Relaxed structures: P63/mmc WSe2(0001) on Cmcm InPO4(001)

9 cells of WSe2(0001) on 4 of InPO4(001), with [5-4-10] along [310]; the film is strained by +4.2% and −4.2% in the plane and +0.5% along its normal. The learned potential PET-MAD placed the film on the substrate, for up to three pairs of terminations. DFT then relaxed up to 6 Å on each side of the interface, with the rest of the substrate held and the rest of the film rigid, and the same atoms of each slab alone.

The interface (24 In, 96 O, 24 P, 72 Se and 36 W atoms), relaxed in r2SCAN+rVV10:
252
Lattice="1.1544 8.8514 0 -9.5663 0 0 0 0 60.48" pbc="T T F"
O -6.561 1.025 7.44
O -1.778 1.025 7.44
O -8.407 6.479 7.473
O -3.624 6.479 7.473
In -3.945 8.495 7.682
In 0.838 8.495 7.682
P -7.197 1.517 8.803
P -2.413 1.517 8.803
O -7.455 2.999 8.802
O -2.672 2.999 8.802
O -5.431 5.176 8.772
O -0.648 5.176 8.772
O -8.552 0.695 8.885
O -3.768 0.695 8.885
P -4.228 6.065 8.902
P 0.555 6.065 8.902
O -4.652 7.515 9.399
O 0.131 7.515 9.399
O -8.003 5.602 9.915
O -3.22 5.602 9.915
O -6.36 1.171 10.018
O -1.577 1.171 10.018
In -6.571 4.239 10.366
In -1.788 4.239 10.366
In -3.681 8.835 10.798
In 1.102 8.835 10.798
O -4.877 3.297 11.036
O -0.094 3.297 11.036
O -6.724 7.788 11.102
O -1.941 7.788 11.102
P -9.02 2.881 12.347
P -4.236 2.881 12.347
O -7.556 3.411 12.3
O -2.773 3.411 12.3
O -6.063 5.688 12.294
O -1.28 5.688 12.294
O -9.002 1.304 12.363
O -4.219 1.304 12.363
P -6.083 7.236 12.358
P -1.3 7.236 12.358
O -4.603 7.783 12.406
O 0.18 7.783 12.406
O -4.902 3.288 13.646
O -0.119 3.288 13.646
O -6.717 7.714 13.646
O -1.933 7.714 13.646
In -4.783 0 14.051
In 0 0 14.051
In -6.598 4.426 14.051
In -1.814 4.426 14.051
O -6.479 1.137 14.456
O -1.695 1.137 14.456
O -8.293 5.563 14.456
O -3.51 5.563 14.456
O -8.596 1.025 15.747
O -3.813 1.025 15.747
P -7.132 1.576 15.747
P -2.349 1.576 15.747
O -7.178 3.139 15.747
O -2.395 3.139 15.747
O -5.627 5.451 15.747
O -0.844 5.451 15.747
P -4.163 6.001 15.747
P 0.62 6.001 15.747
O -4.209 7.565 15.747
O 0.574 7.565 15.747
O -6.479 1.137 17.037
O -1.695 1.137 17.037
O -8.293 5.563 17.037
O -3.51 5.563 17.037
In -4.783 0 17.442
In 0 0 17.442
In -6.598 4.426 17.442
In -1.814 4.426 17.442
O -4.902 3.288 17.848
O -0.119 3.288 17.848
O -6.717 7.714 17.848
O -1.933 7.714 17.848
O -8.986 1.287 19.138
O -4.203 1.287 19.138
P -9.032 2.85 19.138
P -4.249 2.85 19.138
O -7.568 3.401 19.138
O -2.785 3.401 19.138
O -6.017 5.712 19.138
O -1.234 5.712 19.138
P -6.063 7.276 19.138
P -1.28 7.276 19.138
O -4.599 7.826 19.138
O 0.184 7.826 19.138
O -4.902 3.288 20.429
O -0.119 3.288 20.429
O -6.717 7.714 20.429
O -1.933 7.714 20.429
In -4.783 0 20.834
In 0 0 20.834
In -6.598 4.426 20.834
In -1.814 4.426 20.834
O -6.479 1.137 21.24
O -1.695 1.137 21.24
O -8.293 5.563 21.24
O -3.51 5.563 21.24
P -7.151 1.553 22.53
P -2.37 1.55 22.53
O -7.185 3.129 22.506
O -2.396 3.125 22.512
O -5.622 5.498 22.481
O -0.841 5.489 22.487
P -4.141 6.041 22.529
P 0.639 6.035 22.53
O -8.615 1.019 22.564
O -3.834 1.02 22.565
O -4.168 7.593 22.585
O 0.606 7.588 22.585
O -1.739 1.135 23.846
O -6.508 1.153 23.843
O -8.283 5.503 23.794
O -3.499 5.509 23.793
In -6.549 4.424 24.081
In -1.776 4.421 24.092
In -4.807 0.175 24.469
In -0.037 0.155 24.456
O -4.945 3.264 24.732
O -0.192 3.236 24.752
O -6.927 7.711 24.815
O -2.164 7.691 24.878
O -5.632 5.743 25.515
O -0.834 5.715 25.527
P -6.008 7.238 25.907
P -1.212 7.201 25.93
O -8.758 1.396 26.049
P -8.995 2.886 26.008
P -4.218 2.926 26.014
O -7.613 3.677 25.975
O -2.818 3.686 25.994
O -4.008 1.431 26.079
O -4.768 8.082 26.059
O 0.021 8.056 26.075
In -6.45 4.836 27.246
O -0.098 3.389 27.341
O -4.901 3.475 27.312
In -1.613 4.787 27.286
O -6.681 6.936 27.31
O -1.865 6.863 27.348
Se -8.037 2.095 29.883
Se -4.843 2.075 29.905
Se -1.679 2.109 29.904
Se -3.392 5.065 29.892
Se -0.223 5.096 29.928
Se -8.35 8.031 29.87
Se -5.144 8.03 29.878
Se -1.965 8.058 29.912
Se -6.593 5.049 29.956
W -6.721 7.044 31.545
W -6.417 1.102 31.572
W -3.235 1.111 31.595
W -0.041 1.107 31.555
W -8.177 4.024 31.564
W -4.944 4.019 31.558
W -1.782 4.056 31.576
W -3.526 7.022 31.559
W -0.341 7.04 31.569
Se -8.046 2.108 33.233
Se -1.653 2.12 33.241
Se -6.59 5.064 33.192
Se -3.407 5.067 33.222
Se -0.212 5.075 33.226
Se -8.333 8.028 33.229
Se -5.152 8.011 33.228
Se -1.967 8.016 33.248
Se -4.862 2.115 33.253
Se -7.773 0.318 36.576
Se -4.585 0.318 36.576
Se -1.396 0.318 36.576
Se -6.325 3.269 36.576
Se -3.137 3.269 36.576
Se 0.052 3.269 36.576
Se -8.066 6.219 36.576
Se -4.878 6.219 36.576
Se -1.689 6.219 36.576
W -6.208 1.325 38.242
W -3.02 1.325 38.242
W 0.169 1.325 38.242
W -7.949 4.276 38.242
W -4.761 4.276 38.242
W -1.572 4.276 38.242
W -6.502 7.226 38.242
W -3.313 7.226 38.242
W -0.124 7.226 38.242
Se -7.772 0.319 39.908
Se -4.584 0.319 39.908
Se -1.395 0.319 39.908
Se -6.325 3.269 39.908
Se -3.136 3.269 39.908
Se 0.053 3.269 39.908
Se -8.066 6.219 39.908
Se -4.877 6.219 39.908
Se -1.688 6.219 39.908
Se -6.213 1.332 43.16
Se -3.024 1.332 43.16
Se 0.165 1.332 43.16
Se -7.954 4.282 43.16
Se -4.765 4.282 43.16
Se -1.576 4.282 43.16
Se -6.506 7.233 43.16
Se -3.317 7.233 43.16
Se -0.129 7.233 43.16
W -7.778 0.325 44.827
W -4.589 0.325 44.827
W -1.4 0.325 44.827
W -6.33 3.275 44.827
W -3.141 3.275 44.827
W 0.048 3.275 44.827
W -8.071 6.226 44.827
W -4.882 6.226 44.827
W -1.693 6.226 44.827
Se -6.213 1.331 46.493
Se -3.025 1.331 46.493
Se 0.164 1.331 46.493
Se -7.954 4.282 46.493
Se -4.766 4.282 46.493
Se -1.577 4.282 46.493
Se -6.507 7.232 46.493
Se -3.318 7.232 46.493
Se -0.129 7.232 46.493
Se -7.758 0.279 49.842
Se -4.569 0.279 49.842
Se -1.38 0.279 49.842
Se -6.31 3.229 49.842
Se -3.121 3.229 49.842
Se 0.067 3.229 49.842
Se -8.051 6.18 49.842
Se -4.862 6.18 49.842
Se -1.674 6.18 49.842
W -9.381 1.289 51.502
W -6.192 1.289 51.502
W -3.003 1.289 51.502
W -7.933 4.239 51.502
W -4.744 4.239 51.502
W -1.555 4.239 51.502
W -6.485 7.19 51.502
W -3.296 7.19 51.502
W -0.107 7.19 51.502
Se -7.753 0.282 53.166
Se -4.564 0.282 53.166
Se -1.375 0.282 53.166
Se -6.305 3.232 53.166
Se -3.116 3.232 53.166
Se 0.072 3.232 53.166
Se -8.046 6.183 53.166
Se -4.857 6.183 53.166
Se -1.669 6.183 53.166

The strained slab of P63/mmc WSe2(0001) alone (72 Se and 36 W atoms), relaxed in r2SCAN+rVV10:
108
Lattice="1.1544 8.8514 0 -9.5663 0 0 0 0 38.4" pbc="T T F"
Se -8.057 2.128 7.591
Se -4.868 2.128 7.591
Se -1.679 2.128 7.591
Se -6.609 5.078 7.591
Se -3.42 5.078 7.591
Se -0.231 5.078 7.591
Se -8.35 8.029 7.591
Se -5.161 8.029 7.591
Se -1.972 8.029 7.591
W -6.434 1.12 9.254
W -3.245 1.12 9.254
W -0.056 1.12 9.254
W -8.175 4.07 9.254
W -4.986 4.07 9.254
W -1.797 4.07 9.254
W -6.727 7.021 9.254
W -3.538 7.021 9.254
W -0.349 7.021 9.254
Se -8.056 2.128 10.917
Se -4.868 2.128 10.917
Se -1.679 2.128 10.917
Se -6.609 5.078 10.917
Se -3.42 5.078 10.917
Se -0.232 5.078 10.917
Se -8.35 8.029 10.917
Se -5.161 8.029 10.917
Se -1.972 8.029 10.917
Se -7.904 0.237 14.173
Se -4.716 0.237 14.173
Se -1.527 0.237 14.173
Se -6.457 3.188 14.173
Se -3.268 3.188 14.173
Se -0.079 3.188 14.173
Se -8.198 6.138 14.173
Se -5.009 6.138 14.173
Se -1.82 6.138 14.173
W -6.34 1.244 15.839
W -3.151 1.244 15.839
W 0.038 1.244 15.839
W -8.081 4.195 15.839
W -4.892 4.195 15.839
W -1.703 4.195 15.839
W -6.633 7.145 15.839
W -3.444 7.145 15.839
W -0.255 7.145 15.839
Se -7.904 0.237 17.505
Se -4.715 0.237 17.505
Se -1.526 0.237 17.505
Se -6.456 3.188 17.505
Se -3.267 3.188 17.505
Se -0.078 3.188 17.505
Se -8.197 6.138 17.505
Se -5.008 6.138 17.505
Se -1.819 6.138 17.505
Se -6.344 1.25 20.758
Se -3.155 1.25 20.758
Se 0.033 1.25 20.758
Se -8.085 4.201 20.758
Se -4.896 4.201 20.758
Se -1.708 4.201 20.758
Se -6.637 7.151 20.758
Se -3.449 7.151 20.758
Se -0.26 7.151 20.758
W -7.909 0.244 22.424
W -4.72 0.244 22.424
W -1.531 0.244 22.424
W -6.461 3.194 22.424
W -3.272 3.194 22.424
W -0.083 3.194 22.424
W -8.202 6.145 22.424
W -5.013 6.145 22.424
W -1.825 6.145 22.424
Se -6.345 1.25 24.091
Se -3.156 1.25 24.091
Se 0.033 1.25 24.091
Se -8.086 4.2 24.091
Se -4.897 4.2 24.091
Se -1.708 4.2 24.091
Se -6.638 7.151 24.091
Se -3.449 7.151 24.091
Se -0.26 7.151 24.091
Se -7.889 0.198 27.439
Se -4.7 0.198 27.439
Se -1.512 0.198 27.439
Se -6.441 3.148 27.439
Se -3.252 3.148 27.439
Se -0.064 3.148 27.439
Se -8.182 6.099 27.439
Se -4.994 6.099 27.439
Se -1.805 6.099 27.439
W -6.323 1.208 29.099
W -3.134 1.208 29.099
W 0.055 1.208 29.099
W -8.064 4.158 29.099
W -4.875 4.158 29.099
W -1.687 4.158 29.099
W -6.616 7.108 29.099
W -3.428 7.108 29.099
W -0.239 7.108 29.099
Se -7.884 0.201 30.763
Se -4.695 0.201 30.763
Se -1.507 0.201 30.763
Se -6.436 3.151 30.763
Se -3.248 3.151 30.763
Se -0.059 3.151 30.763
Se -8.177 6.101 30.763
Se -4.989 6.101 30.763
Se -1.8 6.101 30.763
